Relaxed surfaces of YS2 (C2/m)

Miller indices refer to the conventional cell with roughly a = 8.8 Å, b = 4.4 Å, c = 7.2 Å, beta = 95.8°. A slab's termination, or an adsorbate's site, needn't be the most stable one. Unless it was free, the lattice is the bulk crystal's, which may come from another functional.

A (11-1) slab (16 S and 8 Y atoms), relaxed in r2SCAN:
24
Lattice="4.9081 0 0 2.4066 8.1055 0 0 0 27.7018" pbc="T T F"
S 1.862 2.368 7.716
S 5.617 5.821 8.113
Y 4.335 3.328 8.543
S 2.643 5.683 8.917
Y 4.224 8.099 8.941
S 4.255 0.888 9.752
S 4.897 4.11 11.109
S 3.942 7.55 11.632
Y 2.463 5.094 11.884
Y 4.81 1.675 12.322
S 5.732 7.294 12.638
S 2.358 2.649 13.155
S 3.032 5.775 14.547
S 4.566 1.13 15.064
Y 5.488 6.749 15.38
Y 2.927 3.33 15.818
S 1.448 0.874 16.07
S 5.401 4.314 16.593
S 6.043 7.535 17.95
Y 1.166 0.325 18.761
S 2.747 2.74 18.785
Y 5.963 5.095 19.159
S 4.681 2.603 19.589
S 3.528 6.056 19.986

A (201) slab (16 S and 8 Y atoms), relaxed in r2SCAN:
24
Lattice="4.2809 0 0 -2.1404 8.9089 0 0 0 28.8903" pbc="T T F"
S 2.14 5.445 7.746
S 2.14 8.597 8.252
Y 0 6.793 8.802
S 0 1.481 9.365
Y 2.14 3.388 9.408
S 0 4.67 10.507
S 0 8.056 11.26
S 2.14 2.343 12.032
Y 0 0.512 12.301
Y 0 5.893 12.959
S 2.14 4.011 13.263
S 2.14 7.272 14.019
S 0 1.637 14.871
S 0 4.898 15.627
Y 2.14 3.016 15.931
Y 2.14 8.397 16.59
S 0 6.566 16.858
S 2.14 0.853 17.63
S 2.14 4.238 18.383
Y 0 5.521 19.482
S 2.14 7.428 19.526
Y 2.14 2.116 20.088
S 0 0.312 20.638
S 0 3.464 21.145

A (001) slab (8 S and 4 Y atoms), relaxed in r2SCAN:
12
Lattice="4.2809 0 0 -2.1404 4.4168 0 0 0 27.6427" pbc="T T F"
S 2.14 3.774 7.499
Y 0 2.183 8.174
S 2.14 1.345 9.844
S 0 3.797 10.506
Y 2.14 3.002 12.205
S 0 1.315 12.703
S 2.14 3.102 14.939
Y 0 1.415 15.438
S 2.14 0.62 17.137
S 0 3.072 17.799
Y 2.14 2.234 19.469
S 0 0.643 20.143

A (31-1) slab (40 S and 20 Y atoms), relaxed in r2SCAN with the first 20 atoms held:
60
Lattice="8.4552 0 0 1.3264 13.8617 0 0 0 25.5917" pbc="T T F"
S 2.297 4.014 10.756
S 7.188 10.945 10.756
Y 2.877 6.797 10.886
Y 7.768 13.728 10.886
Y 2.014 0.134 12.354
Y 6.905 7.065 12.354
S 2.594 2.917 12.484
S 7.485 9.847 12.484
S 7.758 4.445 12.648
S 4.194 11.376 12.648
S 4.504 5.894 12.944
S 9.395 12.825 12.944
S 4.778 0.492 13.108
S 1.213 7.423 13.108
Y 5.357 3.275 13.238
Y 1.793 10.206 13.238
Y 0.93 3.543 14.706
Y 5.821 10.474 14.706
S 1.51 6.325 14.836
S 6.401 13.256 14.836
S 7.28 8.776 7.346
S 1.24 2.716 7.639
S 6.242 4.128 7.698
S 8.777 7.432 7.944
S 3.048 11.239 7.884
S 3.81 0.423 8.087
Y 5.792 6.587 8.228
Y 1.121 0.134 8.273
S 3.277 5.961 8.358
S 8.388 12.925 8.359
Y 3.799 3.227 8.611
Y 9.099 10.452 8.657
Y 8.046 3.54 9.672
S 8.346 6.458 9.804
S 4.982 13.392 9.972
Y 4.406 10.612 10.068
S 5.246 8.039 10.41
S 0.342 1.127 10.578
S 5.596 2.487 10.608
S 2.022 9.389 10.685
S 6.676 7.881 14.907
S 1.776 0.922 14.983
S 7.03 2.282 15.013
S 3.452 9.232 15.181
Y 4.292 6.659 15.523
S 3.716 3.879 15.62
S 8.807 10.812 15.788
Y 9.107 13.73 15.92
Y 8.054 6.818 16.934
Y 3.573 0.182 16.981
S 8.765 4.345 17.233
S 5.421 11.31 17.234
Y 6.25 3.275 17.319
Y 2.906 10.684 17.364
S 3.561 2.986 17.505
S 8.376 9.839 17.648
S 5.65 6.032 17.708
S 2.456 13.143 17.893
S 6.132 0.693 17.953
S 1.417 8.495 18.245

A (11-3) slab (40 S and 20 Y atoms), relaxed in r2SCAN:
60
Lattice="9.8162 0 0 -1.3273 13.4047 0 0 0 24.7595" pbc="T T F"
S 4.999 6.482 7.816
S -0.168 7.186 7.823
S 0.681 9.134 7.828
S 5.28 9.915 7.826
S 4.314 3.037 8.287
S 9.266 3.294 8.28
Y 7.086 8.033 8.357
Y 3.21 8.366 8.408
Y 1.85 1.953 8.583
Y 6.788 1.992 8.555
S 1.924 12.971 8.635
S 6.875 13.069 8.608
S 3.812 13.305 9.48
S -1.102 13.328 9.566
Y 4.74 5.121 10.082
Y -0.094 5.311 10.097
S 7.93 9.865 10.181
Y 5.524 11.131 10.224
Y 0.546 11.019 10.275
S 2.411 6.567 10.373
S 3.051 10.088 10.444
S 7.233 6.382 10.472
S 1.465 3.038 10.947
S 6.389 2.957 10.962
S 8.23 3.262 11.849
S 3.311 3.243 11.858
S 1.085 13.068 12.077
S 6.074 13.12 12.109
Y 4.902 0.864 12.229
Y 0.026 0.913 12.316
Y 7.87 8.319 12.402
Y 2.994 8.369 12.49
S 0.495 9.517 12.609
S 5.484 9.569 12.641
S -0.334 5.971 12.869
S 4.585 5.989 12.86
S 6.431 6.194 13.771
S 1.508 6.276 13.756
S 0.663 2.85 14.246
S 5.486 2.666 14.346
S 3.518 12.55 14.274
Y 6.023 11.618 14.443
Y 1.045 11.506 14.494
S 8.456 12.772 14.537
Y 7.99 3.922 14.621
Y 3.157 4.111 14.636
S 2.757 9.332 15.238
S 7.671 9.309 15.152
Y 6.046 7.28 16.135
S -0.306 9.568 16.11
S 4.645 9.666 16.084
Y 1.109 7.241 16.163
Y 4.686 0.867 16.31
Y 0.81 1.2 16.361
S 8.447 5.939 16.438
S 3.583 6.196 16.431
S 7.215 0.099 16.89
S 8.065 2.046 16.895
S 2.897 2.751 16.902
S 1.289 12.723 16.892

A (513) slab (32 S and 16 Y atoms), relaxed in r2SCAN:
48
Lattice="9.1625 0 0 -0.031 11.5778 0 0 0 26.415" pbc="T T F"
S 3.397 3.067 7.738
S 0.269 2.247 8.1
Y 2.458 0.7 8.331
S 7.742 1.356 8.958
S 2.37 6.923 9.075
S 8.452 6.015 9.323
Y 1.57 4.353 9.386
Y 5.432 2.826 9.495
S 4.551 0.319 9.753
S 1.294 10.666 10.125
S 6.724 5.27 10.27
S 7.415 9.733 10.583
Y 0.511 8.077 10.717
Y 4.339 6.768 10.856
S 3.632 4.173 11.113
Y 8.603 0.514 11.597
S 0.361 3.182 11.551
S 5.765 9.047 11.666
S 6.387 2.23 12.027
Y 3.471 10.729 11.966
S 2.605 8.149 12.445
S 8.546 7.129 13.015
S 4.757 1.461 13.052
Y 7.698 4.532 13.06
S 1.586 0.495 13.4
Y 2.434 3.091 13.355
S 5.374 6.162 13.363
S 7.495 11.052 13.97
S 3.745 5.394 14.388
Y 6.63 8.473 14.449
S 4.335 10.154 14.749
Y 1.529 7.109 14.817
S 0.608 4.441 14.864
S 6.499 3.451 15.302
Y 5.792 0.855 15.559
Y 0.427 11.124 15.698
S 2.685 9.468 15.832
S 3.407 2.354 16.145
S 8.807 8.535 16.29
S 5.581 7.305 16.662
Y 4.699 4.797 16.92
Y 8.562 3.27 17.028
S 1.679 1.608 17.092
S 7.762 0.7 17.34
S 2.389 6.267 17.457
Y 7.674 6.923 18.084
S 0.7 5.376 18.315
S 6.735 4.556 18.677

A (31-2) slab (20 S and 10 Y atoms), relaxed in r2SCAN:
30
Lattice="7.7937 0 0 0.3398 8.4484 0 0 0 25.3986" pbc="T T F"
S 5.302 3.528 7.301
S 7.682 0.29 8.052
Y 5.21 1.09 8.249
S 4.926 7.061 8.994
S 6.333 3.577 9.126
Y 7.475 6.52 9.523
S 1.708 4.657 9.609
Y 0.828 2.011 9.908
S 3.469 1.674 10.198
S 1.117 8.051 11.229
S 2.802 4.96 11.362
Y 3.842 7.657 11.422
Y 5.052 3.25 11.75
S 6.042 5.949 11.815
S 7.729 2.875 12.309
S 5.071 0.804 13.09
Y 7.748 0.429 13.649
S 7.097 6.178 13.584
Y 1.504 4.471 13.976
S 2.544 7.168 14.037
S 4.228 4.077 14.17
S 1.537 2.006 15.201
Y 4.179 1.669 15.491
S 3.638 7.471 15.79
Y 5.664 5.607 15.875
S 6.467 0.102 16.273
S 0.42 5.067 16.405
Y 7.59 2.59 17.15
S 5.118 3.39 17.346
S 7.498 0.151 18.097
